Relaxed structures from a DFT study of Sb substituting for Si at the coincidence interface of C54 TiSi2(001) with Si-terminated 3C-SiC(111)

They can include metastable forms and reference structures, such as a clean host or a free molecule. Learned potentials proposed many of the starting structures, and made any amorphous part.

A slab (C28SbSi69Ti21, net moment 1 μB), relaxed in r2SCAN with the first 23 atoms held:
119
Lattice="7.1153 4.1324 0 -7.1577 4.1324 0 0 0 36.32" pbc="T T F"
Si 2.013 2.316 14.02
Si -1.06 2.913 13.993
Si 0.956 5.28 13.977
Si -2.12 5.855 14.02
Si -0.066 8.226 14.012
Si -4.133 3.515 14.056
Si 4.022 4.667 14.057
C -3.802 5.279 14.547
C 0.277 1.771 14.618
C -0.731 4.649 14.614
C -2.76 2.281 14.693
C 5.426 3.492 14.686
C 2.333 4.121 14.692
C 1.263 7.054 14.693
Ti -1.344 1.059 16.422
Si 0.933 2.021 16.514
Si -1.376 4.418 16.481
Ti 0.907 5.341 16.52
Si -3.173 2.805 16.6
Si 2.775 3.618 16.587
Si -6.112 3.726 16.58
Si -1.448 6.82 16.588
Ti -3.806 5.271 16.728
Si 2.005 2.318 6.502
Si -1.057 2.916 6.504
Si -4.112 3.499 6.5
Si 4.035 4.677 6.502
Si 0.969 5.273 6.504
Si -2.089 5.854 6.5
Si -0.063 8.226 6.503
C 0.304 1.733 7.103
C -2.753 2.316 7.102
C 5.397 3.494 7.097
C 2.332 4.092 7.099
C -0.728 4.682 7.11
C -3.79 5.271 7.101
C 1.301 7.046 7.101
Si 0.304 1.729 9.001
Si -2.756 2.318 8.999
Si 5.394 3.498 8.995
Si 2.331 4.09 8.998
Si -0.733 4.682 9.002
Si -3.792 5.273 8.999
Si 1.302 7.044 9
C -1.395 1.134 9.616
C 3.695 2.912 9.617
C 0.629 3.503 9.614
C -2.433 4.091 9.619
C -5.487 4.682 9.621
C 2.664 5.857 9.62
C -0.396 6.454 9.614
Si -1.398 1.135 11.506
Si 3.695 2.909 11.511
Si 0.625 3.494 11.5
Si -2.439 4.093 11.512
Si -5.484 4.684 11.516
Si 2.671 5.859 11.511
Si -0.405 6.46 11.501
C 1.986 2.336 12.121
C -1.083 2.905 12.113
C -4.131 3.482 12.143
C 0.964 5.272 12.117
C -2.089 5.87 12.121
C -0.07 8.229 12.126
C 4.029 4.672 12.152
Ti -0.23 3.202 18.558
Si -0.165 0.465 18.716
Si -2.611 1.712 18.679
Ti -4.901 3.178 18.683
Ti 4.454 3.22 18.677
Si 2.185 4.673 18.695
Si -0.29 5.941 18.739
Si 2.099 1.778 18.829
Si -2.563 4.631 18.831
Si -0.263 1.814 20.802
Ti -2.601 3.166 20.846
Si -0.194 4.581 20.809
Ti 2.147 3.231 20.859
Si -4.972 4.564 20.862
Si 4.582 4.582 20.86
Si 2.087 5.946 20.859
Si -2.639 5.97 20.864
Ti -0.246 7.334 20.862
Ti 0.966 1.136 22.967
Si -1.366 2.538 22.973
Si 3.365 2.527 22.979
Si -3.824 3.864 22.979
Si 0.916 3.874 22.985
Si 5.684 3.865 22.976
Ti -1.42 5.256 22.972
Ti 3.333 5.27 22.984
Si 0.983 6.652 22.985
Ti -1.413 1.125 25.091
Si -3.752 2.542 25.125
Si 0.982 2.547 25.098
Si -6.194 3.855 25.102
Si -1.459 3.857 25.122
Si 3.291 3.874 25.104
Ti -3.791 5.267 25.095
Ti 0.944 5.272 25.142
Si -1.389 6.655 25.113
Si -0.078 0.61 27.152
Si -2.609 1.737 27.249
Si 2.101 1.801 27.204
Ti 4.469 3.137 27.2
Ti -4.973 3.207 27.32
Ti -0.22 3.219 27.299
Si -2.603 4.589 27.267
Si 2.175 4.612 27.283
Si -0.331 5.896 27.272
Si 0.109 7.501 29.095
Si -4.218 4.895 29.224
Ti -2.418 3.059 29.361
Ti 2.23 3.186 29.356
Si 4.644 4.525 29.403
Ti -1.858 5.929 29.399
Si -0.118 1.765 29.503
Si -0.098 4.094 29.825
Sb 2.317 5.976 30.036

A slab (C28SbSi69Ti21, net moment 5.4 μB), relaxed in r2SCAN with the first 23 atoms held:
119
Lattice="7.1153 4.1324 0 -7.1577 4.1324 0 0 0 36.32" pbc="T T F"
Si 2.013 2.316 14.02
Si -1.06 2.913 13.993
Si 0.956 5.28 13.977
Si -2.12 5.855 14.02
Si -0.066 8.226 14.012
Si -4.133 3.515 14.056
Si 4.022 4.667 14.057
C -3.802 5.279 14.547
C 0.277 1.771 14.618
C -0.731 4.649 14.614
C -2.76 2.281 14.693
C 5.426 3.492 14.686
C 2.333 4.121 14.692
C 1.263 7.054 14.693
Ti -1.344 1.059 16.422
Si 0.933 2.021 16.514
Si -1.376 4.418 16.481
Ti 0.907 5.341 16.52
Si -3.173 2.805 16.6
Si 2.775 3.618 16.587
Si -6.112 3.726 16.58
Si -1.448 6.82 16.588
Ti -3.806 5.271 16.728
Sb -3.791 5.271 4.377
Si 2.097 2.237 6.502
Si -1.037 2.909 6.471
Si -4.092 3.623 6.502
Si 4.024 4.698 6.469
Si 0.971 5.272 6.47
Si -2.209 5.824 6.499
Si -0.072 8.207 6.471
C 0.334 1.717 7.058
C -2.758 2.349 7.056
C 5.373 3.483 7.054
C 2.333 4.065 7.055
C -0.75 4.696 7.054
C 1.324 7.055 7.059
C -3.789 5.273 7.355
Si 0.314 1.724 8.978
Si -2.757 2.33 8.976
Si 5.385 3.495 8.973
Si 2.334 4.082 8.976
Si -0.741 4.685 8.975
Si 1.308 7.049 8.979
Si -3.791 5.274 9.139
C -1.395 1.137 9.583
C 0.627 3.504 9.588
C 2.665 5.856 9.596
C -0.396 6.456 9.589
C 3.699 2.934 9.654
C -2.415 4.08 9.654
C -5.506 4.674 9.659
Si -1.398 1.135 11.493
Si 3.698 2.925 11.528
Si 0.626 3.495 11.488
Si -2.427 4.083 11.528
Si -5.499 4.679 11.534
Si 2.671 5.86 11.5
Si -0.406 6.459 11.488
C 1.985 2.338 12.122
C -1.074 2.898 12.116
C -4.132 3.481 12.144
C 0.964 5.273 12.108
C -2.087 5.87 12.122
C -0.081 8.226 12.128
C 4.031 4.683 12.155
Ti -0.23 3.203 18.558
Si -0.166 0.468 18.718
Si -2.61 1.713 18.68
Ti -4.9 3.178 18.684
Ti 4.454 3.22 18.677
Si 2.184 4.674 18.693
Si -0.291 5.938 18.739
Si 2.1 1.777 18.829
Si -2.561 4.63 18.831
Si -0.265 1.816 20.806
Si -0.19 4.578 20.811
Ti -2.599 3.167 20.851
Ti 2.146 3.231 20.855
Si -4.972 4.564 20.865
Si 4.58 4.582 20.86
Si 2.089 5.946 20.857
Si -2.637 5.972 20.864
Ti -0.246 7.334 20.86
Ti 0.972 1.144 22.971
Si -1.361 2.546 22.99
Si 3.366 2.529 22.975
Si -3.818 3.867 22.985
Si 0.911 3.854 22.994
Si 5.689 3.875 22.975
Ti -1.42 5.254 22.968
Ti 3.333 5.269 22.982
Si 0.982 6.652 22.975
Ti -1.399 1.123 25.102
Si -3.759 2.524 25.128
Si -6.194 3.852 25.086
Si 3.301 3.87 25.088
Ti -3.797 5.274 25.101
Ti 0.936 5.266 25.116
Si -1.391 6.654 25.099
Si 1.02 2.524 25.154
Si -1.487 3.881 25.15
Si -0.015 0.631 27.176
Ti 4.493 3.154 27.188
Si 2.112 4.558 27.235
Si -0.333 5.886 27.24
Si -2.584 1.741 27.253
Si 2.194 1.755 27.334
Ti -4.977 3.188 27.277
Ti -0.256 3.21 27.29
Si -2.698 4.592 27.333
Si 0.158 7.463 29.096
Si 2.413 5.773 29.281
Ti -1.848 5.918 29.341
Ti -2.457 3.037 29.366
Ti 2.236 3.203 29.379
Si 4.668 4.509 29.406
Si -0.111 1.75 29.472
Si -0.056 4.141 29.797

A slab (C28SbSi69Ti21, net moment 7 μB), relaxed in r2SCAN with the first 23 atoms held:
119
Lattice="7.1153 4.1324 0 -7.1577 4.1324 0 0 0 36.32" pbc="T T F"
Si 2.013 2.316 14.02
Si -1.06 2.913 13.993
Si 0.956 5.28 13.977
Si -2.12 5.855 14.02
Si -0.066 8.226 14.012
Si -4.133 3.515 14.056
Si 4.022 4.667 14.057
C -3.802 5.279 14.547
C 0.277 1.771 14.618
C -0.731 4.649 14.614
C -2.76 2.281 14.693
C 5.426 3.492 14.686
C 2.333 4.121 14.692
C 1.263 7.054 14.693
Ti -1.344 1.059 16.422
Si 0.933 2.021 16.514
Si -1.376 4.418 16.481
Ti 0.907 5.341 16.52
Si -3.173 2.805 16.6
Si 2.775 3.618 16.587
Si -6.112 3.726 16.58
Si -1.448 6.82 16.588
Ti -3.806 5.271 16.728
Si 2.005 2.319 6.498
Si -1.055 2.909 6.499
Si -4.116 3.5 6.498
Si 4.033 4.681 6.498
Si 0.971 5.271 6.499
Si -2.091 5.861 6.495
Si -0.061 8.222 6.5
C 0.308 1.728 7.106
C -2.754 2.319 7.104
C 5.396 3.499 7.101
C 2.334 4.09 7.103
C -0.729 4.681 7.102
C -3.789 5.272 7.103
C 1.302 7.042 7.106
Si 0.305 1.727 9.002
Si -2.756 2.319 9
Si 5.393 3.499 8.996
Si 2.332 4.089 8.999
Si -0.733 4.682 8.998
Si -3.791 5.273 9
Si 1.302 7.042 9.002
C -1.395 1.135 9.617
C 3.696 2.912 9.618
C 0.629 3.503 9.613
C -2.432 4.092 9.618
C -5.486 4.681 9.623
C 2.664 5.856 9.621
C -0.397 6.454 9.614
Si -1.398 1.135 11.507
Si 3.695 2.909 11.511
Si 0.625 3.495 11.5
Si -2.438 4.093 11.511
Si -5.484 4.683 11.517
Si 2.671 5.859 11.512
Si -0.405 6.46 11.5
C 1.986 2.336 12.121
C -1.083 2.905 12.113
C -4.131 3.482 12.143
C 0.964 5.272 12.117
C -2.089 5.87 12.121
C -0.07 8.229 12.125
C 4.029 4.672 12.152
Ti -0.23 3.204 18.558
Si -0.166 0.467 18.715
Si -2.61 1.713 18.679
Ti -4.899 3.179 18.683
Ti 4.455 3.22 18.679
Si 2.185 4.674 18.692
Si -0.289 5.94 18.738
Si 2.101 1.777 18.829
Si -2.561 4.631 18.832
Si -0.264 1.813 20.803
Si -0.192 4.583 20.809
Ti -2.599 3.167 20.851
Ti 2.148 3.232 20.855
Si -4.971 4.566 20.864
Si 4.581 4.583 20.862
Si 2.091 5.945 20.857
Si -2.634 5.97 20.867
Ti -0.245 7.336 20.857
Ti 0.971 1.144 22.973
Si -1.36 2.542 22.98
Si 3.364 2.523 22.975
Si -3.819 3.87 22.984
Si 0.918 3.867 22.98
Si 5.69 3.871 22.972
Ti -1.416 5.254 22.98
Ti 3.335 5.271 22.988
Si 0.986 6.66 22.969
Ti -1.412 1.122 25.097
Si -3.746 2.538 25.13
Si 0.968 2.551 25.124
Si -1.454 3.849 25.149
Si -6.188 3.853 25.083
Si 3.31 3.869 25.088
Ti -3.78 5.271 25.105
Ti 0.94 5.274 25.107
Si -1.389 6.653 25.114
Si -0.075 0.585 27.144
Si -2.596 1.745 27.248
Si 2.116 1.778 27.224
Ti 4.464 3.139 27.202
Si 2.106 4.542 27.206
Si -0.329 5.913 27.234
Ti -4.957 3.209 27.298
Si -2.582 4.588 27.303
Ti -0.235 3.226 27.381
Si 0.205 7.43 29.081
Si 2.578 5.708 29.201
Ti 2.317 3.172 29.348
Si -4.167 4.876 29.255
Ti -2.425 2.991 29.382
Ti -1.83 5.962 29.415
Si -0.098 1.661 29.451
Si 4.736 4.43 29.504
Sb -0.027 4.149 30.415
